Relaxed surfaces of Ca9Sc2O12 (P-3m1)

Miller indices refer to the conventional cell with roughly a = 6.7 Å, c = 8.2 Å. A slab's termination, or an adsorbate's site, needn't be the most stable one. Unless it was free, the lattice is the bulk crystal's, which may come from another functional.

A (01-11) slab (27 Ca, 36 O and 6 Sc atoms), relaxed in r2SCAN with the first 23 atoms held:
69
Lattice="6.7042 0 0 -3.3521 10.0228 0 0 0 27.1903" pbc="T T F"
O -1.464 5.273 12.243
O 1.464 5.273 12.243
Sc 0 0.032 12.255
Ca 3.352 0.069 12.262
O 1.464 1.454 12.282
O 5.24 1.454 12.282
Ca 0 3.363 12.262
Sc 0 6.694 12.269
Ca 3.352 6.658 12.262
O -1.676 8.375 12.262
O 1.676 8.375 12.262
O 0 6.741 14.309
O 0 0.033 14.628
O 3.352 0.033 14.628
Ca 1.699 1.727 14.595
Ca 5.005 1.727 14.595
O 0 3.394 14.615
Ca -1.676 5.045 14.628
Ca 1.676 5.045 14.628
O 3.352 6.696 14.642
Ca -1.653 8.363 14.661
Ca 1.653 8.363 14.661
O 3.352 3.348 14.948
Ca 0 3.259 7.472
Ca 3.352 6.747 7.48
Ca 0 10.02 7.45
O 1.919 1.955 7.563
O 4.785 1.955 7.563
O -1.645 5.029 7.593
O 1.645 5.029 7.593
O -1.416 8.034 7.603
O 1.416 8.034 7.603
Sc 3.352 3.342 7.675
Sc 0 6.637 7.769
O 3.352 3.37 9.661
O 3.352 0.017 9.834
Ca -1.712 8.399 9.85
Ca 1.712 8.399 9.85
Ca 1.668 1.665 9.879
Ca 5.036 1.665 9.879
O 0 3.324 9.892
Ca 1.709 4.978 9.947
Ca 4.996 4.978 9.947
O 0 6.677 9.888
O 3.352 6.692 9.877
O 3.352 10.003 10.219
Sc 0 0.047 17.019
Ca 3.352 0 16.987
O 1.635 1.683 17.005
O 5.069 1.683 17.005
Ca 0 3.444 16.992
Sc 3.352 3.429 17.012
O 1.876 4.834 17.016
O 4.828 4.834 17.016
Ca 3.352 6.724 16.991
O -1.891 8.64 16.986
O 1.891 8.64 16.986
O 0 0.078 19.115
O 3.352 3.337 19.157
O 3.352 0.045 19.331
Ca 1.676 1.716 19.328
Ca 5.028 1.716 19.328
O 0 3.379 19.343
Ca -1.633 5.104 19.317
Ca 1.633 5.104 19.317
O 3.352 6.73 19.303
Ca -1.631 8.346 19.294
Ca 1.631 8.346 19.294
O 0 6.729 19.572

A (01-12) slab (36 Ca, 48 O and 8 Sc atoms), relaxed in r2SCAN:
92
Lattice="6.7042 0 0 0 14.1981 0 0 0 28.3836" pbc="T T F"
O 5.041 8.926 7.551
Ca 1.707 2.087 7.65
O 3.215 0.689 8.103
Ca 3.407 7.513 8.096
Sc 6.441 7.726 8.228
O 0.122 0.777 8.351
O 1.383 6.542 8.372
Ca 5.025 13.539 8.571
Ca 1.671 13.329 8.703
O 5.152 6.346 8.755
Ca 6.631 4.712 9.227
O 6.693 11.857 9.213
O 3.35 11.958 9.372
Ca 4.993 10.292 9.451
O 1.495 2.959 9.688
Ca 1.617 10.322 9.866
O 5.325 2.976 9.966
O 0.004 8.625 9.981
Ca 3.443 1.676 10.22
O 3.29 8.659 10.195
Sc 0 1.571 10.257
O 5.1 0.073 10.803
O 1.669 0.04 10.866
Ca 1.673 7.126 10.852
Ca 5.008 7.149 10.95
O 0.026 5.562 11.375
Sc 3.375 12.609 11.408
Ca 6.676 12.58 11.428
O 3.356 5.643 11.727
Ca 1.724 3.976 11.908
O 1.885 11.269 11.882
O 4.822 11.269 11.869
Ca 5.023 3.99 11.958
O 3.368 2.406 12.509
Ca 3.403 9.514 12.501
O 0.04 2.42 12.561
Ca 1.723 0.801 13.094
Ca 5.026 0.809 13.117
O 1.899 7.709 13.165
O 4.833 7.706 13.187
O 3.383 13.374 13.332
Ca 0.018 6.392 13.636
Sc 3.353 6.365 13.652
O 0.01 13.438 13.666
O 1.703 4.774 14.171
O 5.055 4.77 14.213
Ca 1.689 11.873 14.192
Ca 5.041 11.87 14.192
Sc 0.001 3.179 14.731
Ca 3.37 3.152 14.748
O 3.362 10.304 14.718
O 0.03 10.368 15.052
O 1.481 1.839 15.196
O 5.251 1.836 15.219
Ca 1.674 8.735 15.266
Ca 5.075 8.743 15.29
O 3.392 7.124 15.822
Ca 0.051 0.03 15.883
O 0.016 7.138 15.875
Ca 1.671 5.554 16.426
Ca 5.076 5.568 16.475
O 1.47 12.473 16.515
O 5.238 12.473 16.501
O 0.004 3.902 16.656
O 3.378 3.982 17.009
Sc 0.023 11.134 16.976
Ca 3.324 11.162 16.956
Ca 1.656 2.395 17.434
Ca 5.025 2.418 17.532
O 5.021 9.504 17.518
O 1.748 9.471 17.581
Sc 3.352 7.973 18.126
O 6.643 0.885 18.189
Ca 0.091 7.869 18.163
O 3.356 0.919 18.402
O 1.973 6.568 18.417
Ca 4.969 13.42 18.518
O 4.847 6.585 18.695
Ca 1.641 13.45 18.932
O 6.702 11.784 19.012
Ca 3.279 4.832 19.157
O 3.341 11.885 19.17
O 1.8 3.198 19.629
Ca 5.023 10.414 19.681
Ca 1.673 10.203 19.812
O 4.735 3.003 20.012
O 3.474 8.767 20.032
Sc 3.089 1.818 20.156
Ca 0.055 2.031 20.288
O 6.567 8.855 20.281
Ca 5.059 7.457 20.733
O 1.689 0.619 20.833

A (02-21) slab (36 Ca, 48 O and 8 Sc atoms), relaxed in r2SCAN with the first 34 atoms held:
92
Lattice="6.7042 0 0 -3.3521 17.3407 0 0 0 25.6538" pbc="T T F"
O 0 2.557 10.865
O -1.464 11.485 10.904
O 1.464 11.485 10.904
Ca 1.699 4.155 11.339
Ca 5.005 4.155 11.339
Sc 0 12.845 11.317
Ca 3.352 12.812 11.3
O 0 5.793 11.769
O 3.352 5.793 11.769
O -1.676 14.463 11.769
O 1.676 14.463 11.769
Ca 1.699 7.431 12.199
Ca 5.005 7.431 12.199
Ca 0 16.115 12.238
Sc 3.352 16.082 12.221
O 1.464 0.102 12.634
O 5.24 0.102 12.634
O 0 9.029 12.673
O 3.352 8.895 12.981
Ca 0 1.944 13.137
Ca -1.676 10.614 13.137
Ca 1.676 10.614 13.137
O 0 12.334 13.293
O 1.464 3.786 13.639
O 5.24 3.786 13.639
O 3.352 12.199 13.601
Ca 3.352 5.113 14.036
Sc 0 5.147 14.053
Ca -1.653 13.797 14.074
Ca 1.653 13.797 14.074
O 1.676 6.765 14.504
O 5.028 6.765 14.504
O 0 15.435 14.504
O 3.352 15.435 14.504
O 0 7.274 7.463
Ca 3.352 0.5 7.651
Ca -1.587 8.816 7.771
Ca 1.587 8.816 7.771
O 3.352 10.288 7.833
O 1.905 1.952 8.163
O 4.799 1.952 8.163
O 0 10.333 8.203
Ca 0 3.214 8.511
Ca -1.714 11.856 8.643
Ca 1.714 11.856 8.643
Sc 3.352 3.353 8.744
O 1.73 4.79 9.046
O 4.974 4.79 9.046
O 3.352 13.494 9.019
O 0 13.498 9.179
Sc 0 6.46 9.255
Ca -1.7 15.038 9.545
Ca 1.7 15.038 9.545
Ca 3.352 6.42 9.612
O 0 16.735 9.613
O -1.501 7.798 9.796
O 1.501 7.798 9.796
O 3.352 16.574 10.162
Ca 1.651 0.984 10.436
Ca 5.053 0.984 10.436
Ca 0 9.655 10.485
O 3.352 2.657 10.578
Ca 0 8.406 15.008
Sc 3.352 8.404 14.976
Ca -1.647 17.123 15
Ca 1.647 17.123 15
O 0 1.334 15.345
O -1.85 9.733 15.372
O 1.85 9.733 15.372
O 3.352 1.226 15.645
Ca 1.69 2.92 16.034
Ca 5.014 2.92 16.034
O 0 4.7 16.055
O 3.352 4.616 16.245
Ca 3.352 11.709 16.155
O -1.911 13.513 16.284
O 1.911 13.513 16.284
Sc 3.352 14.905 16.578
Ca 1.683 6.09 16.769
Ca 5.021 6.09 16.769
Ca 0 14.688 16.826
O 3.352 7.706 17.009
O -1.751 16.275 17.142
O 1.751 16.275 17.142
O 0 7.766 17.268
Sc 3.352 0.728 17.623
Ca -1.775 9.257 17.625
Ca 1.775 9.257 17.625
Ca 0 0.59 17.861
O 1.806 1.815 17.97
O 4.898 1.815 17.97
O 3.352 10.583 18.069

A (0001) slab (36 Ca, 48 O and 8 Sc atoms), relaxed in r2SCAN:
92
Lattice="6.7042 0 0 0 11.6119 0 0 0 31.3599" pbc="T T F"
Ca 1.43 3.049 7.827
Ca 1.704 8.554 7.774
Ca 3.489 11.563 7.78
O 3.117 1.859 8.66
O 1.902 10.507 8.839
O 0.158 7.842 8.921
O 3.252 7.975 9.102
O 4.791 10.675 9.148
O 0.061 2.159 9.172
O 1.515 4.644 9.176
O 5.168 4.729 9.22
Ca 5.062 6.82 9.906
Ca 6.653 9.732 10.133
Ca 5.078 1.057 10.223
Ca 3.386 3.887 10.201
Sc 6.574 3.961 10.241
Ca 1.678 6.686 10.218
Ca 1.647 0.952 10.271
Sc 3.391 9.627 10.293
O 4.956 8.767 11.492
O 6.698 0.011 11.587
O 5.061 2.912 11.615
O 0 5.816 11.603
O 3.345 5.799 11.61
O 1.711 8.771 11.562
O 3.34 11.577 11.57
O 1.808 2.811 11.7
Ca 0.019 1.909 13.025
Sc 3.336 1.954 12.995
Ca 1.721 4.833 12.991
Ca 5 4.881 12.979
Sc 0.019 7.72 12.953
Ca 3.366 7.704 12.954
Ca 1.652 10.651 13.005
Ca 5.049 10.67 12.989
O 1.9 1.073 14.149
O 4.835 1.074 14.122
O 3.371 3.631 14.139
O 1.473 6.906 14.087
O 5.253 6.918 14.091
O 6.7 9.422 14.086
O 0.015 3.875 14.336
O 3.361 9.672 14.343
Ca 3.367 0.001 15.686
Ca 1.689 2.904 15.693
Ca 5.041 2.902 15.666
Ca 0.015 5.805 15.673
Ca 1.688 8.706 15.684
Ca 5.04 8.712 15.676
O 3.367 1.931 17.024
O 0.009 7.746 17.017
O 0.019 2.175 17.22
O 1.483 4.732 17.238
O 5.252 4.733 17.211
O 3.348 7.995 17.274
O 1.901 10.5 17.269
O 4.825 10.512 17.273
Ca 3.371 3.897 18.335
Ca 1.648 0.925 18.381
Ca 5.073 0.973 18.368
Sc 6.689 3.852 18.365
Ca 1.697 6.748 18.371
Ca 5.004 6.767 18.355
Ca 0.014 9.714 18.406
Sc 3.371 9.698 18.407
O 6.697 0.007 19.75
O 1.709 2.894 19.745
O 5.161 2.995 19.66
O 3.346 5.795 19.772
O 6.693 5.841 19.79
O 5.063 8.647 19.798
O 3.353 11.601 19.757
O 1.604 8.651 19.868
Sc 3.222 1.845 21.118
Ca 1.726 4.749 21.137
Ca 4.999 4.854 21.089
Sc 0.039 7.791 21.067
Ca 5.03 10.731 21.142
Ca 0.034 1.919 21.158
Ca 3.301 7.686 21.227
Ca 1.71 10.598 21.454
O 1.816 1.077 22.139
O 4.867 1.162 22.184
O 3.413 3.647 22.187
O 1.439 6.743 22.212
O 6.604 9.442 22.258
O 3.51 9.576 22.439
O 5.254 6.911 22.521
O 6.469 3.947 22.7
Ca 4.782 2.757 23.533
Ca 0.137 5.855 23.58
Ca 5.056 8.864 23.586
